Relaxed crystal structures

Y2CuGe4 (Amm2), relaxed in r2SCAN+rVV10:
{"group": "Amm2", "cell": {"a": 3.967, "b": 4.048, "c": 16.9}, "sites": [["Y", "2a", 0, 0, 0], ["Y", "2b", 0.5, 0, 0.2109], ["Cu", "2a", 0, 0, 0.7834], ["Ge", "2a", 0, 0, 0.3646], ["Ge", "2a", 0, 0, 0.6456], ["Ge", "2b", 0.5, 0, 0.5566], ["Ge", "2b", 0.5, 0, 0.8645]]}

Ta2Ge (Pnma), relaxed in r2SCAN+rVV10:
{"group": "Pnma", "cell": {"a": 6.789, "b": 3.511, "c": 8.42}, "sites": [["Ta", "4c", 0.0443, 0.25, 0.169], ["Ta", "4c", 0.1393, 0.25, 0.5631], ["Ge", "4c", 0.2492, 0.25, 0.8585]]}

Ta2Si (Pnma), relaxed in r2SCAN+rVV10:
{"group": "Pnma", "cell": {"a": 6.717, "b": 3.478, "c": 8.28}, "sites": [["Ta", "4c", 0.039, 0.25, 0.1689], ["Ta", "4c", 0.1403, 0.25, 0.5628], ["Si", "4c", 0.2527, 0.25, 0.8583]]}

Zr2ZnAl3 (R-3m), relaxed in r2SCAN+rVV10:
{"group": "R-3m", "cell": {"a": 5.296, "c": 12.722}, "sites": [["Zr", "6c", 0, 0, 0.3757], ["Zn", "3a", 0, 0, 0], ["Al", "9d", 0.5, 0, 0.5]]}

Zr2ZnAl3 (P63/mmc), relaxed in r2SCAN+rVV10:
{"group": "P6_3/mmc", "cell": {"a": 5.286, "c": 8.526}, "sites": [["Zr", "4f", "1/3", "2/3", 0.0681], ["Zn", "2a", 0, 0, 0], ["Al", "6h", 0.8297, 0.6594, 0.25]]}

Zr2ZnAl3 (P63/mmc), relaxed in LDA:
{"group": "P6_3/mmc", "cell": {"a": 5.219, "c": 8.418}, "sites": [["Zr", "4f", "1/3", "2/3", 0.0691], ["Zn", "2a", 0, 0, 0], ["Al", "6h", 0.8297, 0.6594, 0.25]]}
